Relaxed structures from a DFT study of a free-standing 0.46 nm diameter [100] nanowire of MoSi2 (I4/mmm); 4 atoms per repeat

They can include metastable forms, forms that only their symmetry keeps from distorting, and reference structures, such as a clean host or a free molecule. Many lattices were held, and may come from another functional.

A wire (2 Mo and 2 Si atoms), relaxed in PBEsol:
4
Lattice="3.2033 0 0 0 14.2 0 0 -7.1 12.2976" pbc="T F F"
Si 1.602 3.55 4.495
Mo 0 2.454 6.149
Mo 0 4.646 6.149
Si 1.602 3.55 7.802

A wire (2 Mo and 2 Si atoms, spin-polarized), relaxed in r2SCAN:
4
Lattice="3.2033 0 0 0 14.2 0 0 -7.1 12.2976" pbc="T F F"
Si 1.602 3.55 4.446
Mo 0 2.456 6.149
Mo 0 4.644 6.149
Si 1.602 3.55 7.852
